Relaxed crystal structures

Mn4Co7Si6 (Im-3m), relaxed in r2SCAN:
{"group": "Im-3m", "cell": {"a": 7.361}, "sites": [["Mn", "8c", 0.25, 0.25, 0.25], ["Co", "12d", 0.25, 0, 0.5], ["Co", "2a", 0, 0, 0], ["Si", "12e", 0.3081, 0, 0]]}

Mn2FeCo3Si3 (Amm2), relaxed in r2SCAN:
{"group": "Amm2", "cell": {"a": 3.453, "b": 10.251, "c": 5.984}, "sites": [["Co", "2a", 0, 0, 0.253], ["Co", "4d", 0, 0.1251, 0.8787], ["Fe", "2b", 0.5, 0, 0.587], ["Mn", "4e", 0.5, 0.2931, 0.7132], ["Si", "4d", 0, 0.3353, 0.0062], ["Si", "2b", 0.5, 0, -0.001]]}
